Relaxed structures: Fm-3m CdF2(110) on Fm-3m BaTe(100)

6 cells of CdF2(110) on 5 of BaTe(100), with [1-10] along [01-3]; the film is strained by +3.2% and −2.7% in the plane and +0.6% along its normal. The learned potential PET-MAD placed the film on the substrate, for up to three pairs of terminations. DFT then relaxed up to 6 Å on each side of the interface, with the rest of the substrate held and the rest of the film rigid, and the same atoms of each slab alone.

The interface (30 Ba, 60 Cd, 120 F and 30 Te atoms), relaxed in r2SCAN+rVV10:
240
Lattice="4.9642 9.9285 0 -9.9285 4.9642 0 0 0 51.2" pbc="T T F"
Ba -2.476 2.485 6.946
Te -9.924 4.969 6.867
Te -4.959 4.969 6.867
Te 0.005 4.969 6.867
Ba -7.44 7.449 6.946
Ba -2.476 7.449 6.946
Ba 2.488 7.449 6.946
Te -4.959 9.933 6.867
Te 0.005 9.933 6.867
Ba -2.476 12.414 6.946
Ba -9.922 4.97 10.347
Ba -4.958 4.97 10.347
Ba 0.006 4.97 10.347
Ba -4.958 9.934 10.347
Ba 0.007 9.934 10.347
Te -2.478 2.489 10.368
Te -7.443 7.453 10.368
Te -2.478 7.453 10.368
Te 2.486 7.453 10.368
Te -2.478 12.417 10.368
Te 0 0 13.869
Ba -2.482 2.482 13.869
Te -4.964 4.964 13.869
Te 0 4.964 13.869
Ba -7.446 7.446 13.869
Ba -2.482 7.446 13.869
Ba 2.482 7.446 13.869
Te -4.964 9.928 13.869
Te 0 9.928 13.869
Ba -2.482 12.411 13.869
Ba 0 0 17.379
Te -2.482 2.482 17.379
Ba -4.964 4.964 17.379
Ba 0 4.964 17.379
Te -7.446 7.446 17.379
Te -2.482 7.446 17.379
Te 2.482 7.446 17.379
Ba -4.964 9.928 17.379
Ba 0 9.928 17.379
Te -2.482 12.411 17.379
Ba -7.473 7.396 20.846
Ba -2.435 7.385 20.803
Ba -2.496 2.568 20.857
Te 0.048 4.955 20.921
Te -4.897 9.85 20.912
Te 0.019 9.949 20.854
Ba -2.543 12.5 20.881
Te -4.987 4.999 20.954
Ba 2.543 7.374 20.956
Te 4.846 9.953 20.975
Te -7.718 7.134 24.235
Te -2.108 7.328 24.244
Ba -0.068 10.063 24.24
Te -2.668 2.975 24.318
Te -2.628 12.507 24.333
Ba -4.646 9.564 24.425
Te 2.838 6.909 24.514
Ba 0.257 4.848 24.588
Ba 4.179 10.106 24.878
Ba -5.183 5.08 24.973
F 1.776 9.767 25.923
F -5.552 8.294 26.758
F -0.906 9.845 26.812
Cd -3.728 13.108 26.778
Cd -1.365 7.603 26.901
F -3.891 10.689 26.922
F 1.707 4.346 26.993
F -6.833 4.758 27.012
F -0.715 5.415 27.008
F -3.533 6.235 26.971
Cd -7.668 6.976 27.009
F -4.661 3.344 27.101
Cd -2.554 4.155 27.08
F -9.471 5.364 27.072
Cd -6.234 10.45 27.116
F -1.955 1.933 27.252
Cd 0.83 11.153 27.311
F -5.871 12.627 27.462
F 0.243 7.324 28.654
Cd -4.394 7.289 28.833
F -2.357 8.296 28.765
F 1.061 2.56 28.874
Cd 0.597 4.865 28.902
F -6.436 6.425 28.904
Cd -2.729 10.534 28.895
F -3.054 12.822 28.864
F -1.427 3.802 29.032
Cd -5.947 4 28.961
F 2.61 5.875 29.047
Cd 2.432 8.106 29.044
F -4.855 9.548 29.04
F 1.806 10.261 29.049
F -0.664 11.59 28.978
Cd -0.879 1.457 29.076
F -3.937 4.979 29.118
F 4.296 9.26 29.365
F -7.149 4.573 30.821
F -0.509 5.484 30.806
F -3.01 6.7 30.842
Cd -0.977 7.691 30.822
F -1.424 9.899 30.813
F -2.221 2.076 30.879
F -4.727 3.284 30.907
F 1.884 4.161 30.866
Cd -2.652 4.391 30.898
Cd -7.567 6.892 30.871
F -5.493 7.844 30.907
F 1.092 8.643 30.903
Cd -5.946 10.129 30.916
Cd 0.645 10.96 30.908
F -3.804 11.192 30.861
Cd -4.256 13.459 30.895
F 0.363 0.938 30.966
F 3.603 7.394 30.956
Cd -0.972 1.47 32.783
F 1.106 2.502 32.782
F -1.394 3.751 32.781
Cd -5.936 3.952 32.783
Cd 0.683 4.78 32.783
F -3.859 4.984 32.782
F 2.76 5.811 32.782
F -6.358 6.234 32.781
F 0.261 7.061 32.781
Cd -4.281 7.262 32.783
Cd 2.338 8.089 32.783
F -2.204 8.294 32.782
F 4.415 9.121 32.782
F -4.703 9.543 32.781
F 1.916 10.37 32.781
Cd -2.626 10.571 32.783
F -0.549 11.603 32.782
F -3.048 12.853 32.781
F 0.261 0.856 34.694
F -2.204 2.088 34.694
F -4.703 3.338 34.694
F 1.916 4.165 34.694
Cd -2.626 4.366 34.696
F -7.168 4.571 34.694
F -0.549 5.398 34.694
F -3.048 6.647 34.694
Cd -7.591 6.848 34.696
F 3.571 7.475 34.694
Cd -0.972 7.675 34.696
F -5.513 7.88 34.694
F 1.106 8.707 34.694
F -1.394 9.957 34.694
Cd -5.936 10.158 34.696
Cd 0.683 10.985 34.696
F -3.859 11.189 34.694
Cd -4.281 13.467 34.696
Cd -0.972 1.47 36.608
F 1.106 2.502 36.607
F -1.394 3.751 36.606
Cd -5.936 3.952 36.608
Cd 0.683 4.78 36.608
F -3.859 4.984 36.607
F 2.76 5.811 36.607
F -6.358 6.234 36.606
F 0.261 7.061 36.606
Cd -4.281 7.262 36.608
Cd 2.338 8.089 36.608
F -2.204 8.294 36.607
F 4.415 9.121 36.607
F -4.703 9.543 36.606
F 1.916 10.37 36.606
Cd -2.626 10.571 36.608
F -0.549 11.603 36.607
F -3.048 12.853 36.606
F 0.261 0.856 38.519
F -2.204 2.088 38.519
F -4.703 3.338 38.519
F 1.916 4.165 38.519
Cd -2.626 4.366 38.52
F -7.168 4.571 38.519
F -0.549 5.398 38.519
F -3.048 6.647 38.519
Cd -7.591 6.848 38.52
F 3.571 7.475 38.519
Cd -0.972 7.675 38.52
F -5.513 7.88 38.519
F 1.106 8.707 38.519
F -1.394 9.957 38.519
Cd -5.936 10.158 38.52
Cd 0.683 10.985 38.52
F -3.859 11.189 38.519
Cd -4.281 13.467 38.52
Cd -0.972 1.467 40.389
F 1.105 2.498 40.422
F -1.394 3.748 40.423
Cd -5.936 3.949 40.389
Cd 0.683 4.776 40.389
F -3.859 4.98 40.422
F 2.76 5.807 40.422
F -6.358 6.231 40.423
F 0.261 7.058 40.423
Cd -4.281 7.258 40.389
Cd 2.338 8.086 40.389
F -2.204 8.29 40.422
F 4.415 9.117 40.422
F -4.703 9.54 40.423
F 1.916 10.367 40.423
Cd -2.626 10.568 40.389
F -0.549 11.599 40.422
F -3.048 12.85 40.423
F 0.287 0.839 42.287
F -2.227 2.094 42.287
F -4.678 3.321 42.287
F 1.941 4.149 42.287
F -7.191 4.576 42.287
F -0.572 5.403 42.287
F -3.023 6.631 42.287
F 3.596 7.458 42.287
F -5.537 7.885 42.287
F 1.082 8.713 42.287
F -1.368 9.94 42.287
F -3.882 11.195 42.287
Cd -2.626 4.362 42.438
Cd -7.59 6.844 42.438
Cd -0.971 7.671 42.438
Cd -5.935 10.153 42.438
Cd 0.684 10.981 42.438
Cd -4.28 13.463 42.438
Cd -0.967 1.468 44.069
Cd -5.931 3.95 44.069
Cd 0.688 4.778 44.069
Cd -4.276 7.26 44.069
Cd 2.343 8.087 44.069
Cd -2.621 10.569 44.069
F 1.03 2.538 44.274
F -1.311 3.711 44.278
F -3.935 5.02 44.274
F 2.684 5.848 44.274
F -6.275 6.193 44.278
F 0.344 7.02 44.278
F -2.28 8.33 44.274
F 4.339 9.157 44.274
F -4.62 9.503 44.278
F 1.999 10.33 44.278
F -0.625 11.639 44.274
F -2.965 12.812 44.278

The strained slab of Fm-3m CdF2(110) alone (60 Cd and 120 F atoms), relaxed in r2SCAN+rVV10:
180
Lattice="4.9642 9.9285 0 -9.9285 4.9642 0 0 0 30.72" pbc="T T F"
F 0.336 0.81 6.749
F -2.292 2.123 6.749
F -4.629 3.291 6.749
F 1.99 4.118 6.748
F -7.256 4.605 6.749
F -0.638 5.432 6.748
F -2.974 6.6 6.748
F 3.645 7.427 6.749
F -5.602 7.913 6.747
F 1.018 8.741 6.75
F -1.32 9.91 6.749
F -3.948 11.223 6.75
Cd 0.676 10.98 6.949
Cd -4.288 13.463 6.949
Cd -2.633 4.361 6.951
Cd -7.597 6.844 6.951
Cd -0.978 7.671 6.951
Cd -5.943 10.153 6.951
Cd -0.98 1.466 8.596
Cd -5.944 3.947 8.596
Cd 0.675 4.776 8.595
Cd -4.289 7.257 8.595
Cd 2.331 8.085 8.596
Cd -2.634 10.567 8.596
F 1.073 2.507 8.72
F -1.377 3.733 8.72
F -3.891 4.989 8.72
F 2.728 5.817 8.722
F -6.341 6.215 8.72
F 0.279 7.044 8.722
F -2.236 8.299 8.722
F 4.385 9.127 8.72
F -4.686 9.525 8.722
F 1.932 10.354 8.72
F -0.58 11.608 8.72
F -3.033 12.836 8.72
F 0.249 0.851 10.581
F -2.213 2.081 10.581
F -4.715 3.334 10.581
F 1.904 4.161 10.58
Cd -2.636 4.362 10.622
F -7.177 4.563 10.581
F -0.558 5.391 10.581
F -3.06 6.644 10.58
Cd -7.6 6.844 10.622
F 3.558 7.47 10.582
Cd -0.981 7.671 10.623
F -5.522 7.873 10.581
F 1.097 8.7 10.582
F -1.406 9.952 10.582
Cd -5.946 10.153 10.623
Cd 0.673 10.981 10.622
F -3.868 11.182 10.582
Cd -4.291 13.462 10.622
Cd -0.983 1.464 12.493
F 1.094 2.496 12.492
F -1.405 3.746 12.491
Cd -5.947 3.946 12.493
Cd 0.672 4.774 12.493
F -3.87 4.978 12.492
F 2.749 5.806 12.492
F -6.369 6.228 12.491
F 0.25 7.055 12.491
Cd -4.293 7.256 12.493
Cd 2.326 8.083 12.493
F -2.215 8.288 12.492
F 4.404 9.115 12.492
F -4.715 9.537 12.491
F 1.904 10.365 12.491
Cd -2.638 10.565 12.493
F -0.561 11.597 12.492
F -3.06 12.847 12.491
F 0.25 0.85 14.403
F -2.215 2.082 14.404
F -4.715 3.332 14.403
F 1.904 4.159 14.403
Cd -2.638 4.36 14.405
F -7.18 4.565 14.404
F -0.561 5.392 14.404
F -3.06 6.641 14.403
Cd -7.602 6.842 14.405
F 3.559 7.469 14.403
Cd -0.983 7.669 14.405
F -5.525 7.874 14.404
F 1.094 8.701 14.404
F -1.405 9.951 14.403
Cd -5.947 10.152 14.405
Cd 0.672 10.979 14.405
F -3.87 11.183 14.404
Cd -4.293 13.461 14.405
Cd -0.983 1.464 16.318
F 1.094 2.496 16.317
F -1.405 3.746 16.316
Cd -5.947 3.946 16.318
Cd 0.672 4.774 16.318
F -3.87 4.978 16.317
F 2.749 5.806 16.317
F -6.369 6.228 16.316
F 0.25 7.055 16.316
Cd -4.293 7.256 16.318
Cd 2.326 8.083 16.318
F -2.215 8.288 16.317
F 4.404 9.115 16.317
F -4.715 9.537 16.316
F 1.904 10.365 16.316
Cd -2.638 10.565 16.318
F -0.561 11.597 16.317
F -3.06 12.847 16.316
F 0.25 0.85 18.228
F -2.215 2.082 18.229
F -4.715 3.332 18.228
F 1.904 4.159 18.228
Cd -2.638 4.36 18.23
F -7.18 4.565 18.229
F -0.561 5.392 18.229
F -3.06 6.641 18.228
Cd -7.602 6.842 18.23
F 3.559 7.469 18.228
Cd -0.983 7.669 18.23
F -5.525 7.874 18.229
F 1.094 8.701 18.229
F -1.405 9.951 18.228
Cd -5.947 10.152 18.23
Cd 0.672 10.979 18.23
F -3.87 11.183 18.229
Cd -4.293 13.461 18.23
Cd -0.983 1.461 20.099
F 1.094 2.492 20.132
F -1.405 3.743 20.133
Cd -5.947 3.943 20.099
Cd 0.672 4.77 20.099
F -3.87 4.974 20.132
F 2.749 5.801 20.132
F -6.37 6.225 20.133
F 0.249 7.052 20.133
Cd -4.293 7.253 20.099
Cd 2.326 8.08 20.099
F -2.216 8.284 20.132
F 4.403 9.111 20.132
F -4.715 9.534 20.133
F 1.904 10.362 20.133
Cd -2.638 10.562 20.099
F -0.561 11.593 20.132
F -3.06 12.844 20.133
F 0.275 0.833 21.996
F -2.239 2.088 21.996
F -4.689 3.315 21.996
F 1.93 4.143 21.996
F -7.203 4.57 21.996
F -0.584 5.397 21.996
F -3.034 6.625 21.996
F 3.585 7.452 21.996
F -5.548 7.88 21.996
F 1.071 8.707 21.996
F -1.38 9.934 21.996
F -3.893 11.189 21.996
Cd -2.637 4.356 22.147
Cd -7.601 6.838 22.147
Cd -0.982 7.665 22.147
Cd -5.947 10.148 22.147
Cd 0.672 10.975 22.147
Cd -4.292 13.457 22.147
Cd -0.978 1.462 23.779
Cd -5.942 3.945 23.779
Cd 0.677 4.772 23.779
Cd -4.287 7.254 23.779
Cd 2.332 8.081 23.779
Cd -2.633 10.563 23.779
F 1.018 2.532 23.983
F -1.322 3.705 23.988
F -3.946 5.014 23.983
F 2.673 5.842 23.983
F -6.286 6.187 23.988
F 0.333 7.015 23.988
F -2.291 8.324 23.983
F 4.328 9.151 23.983
F -4.632 9.497 23.988
F 1.987 10.324 23.988
F -0.637 11.633 23.983
F -2.977 12.806 23.988
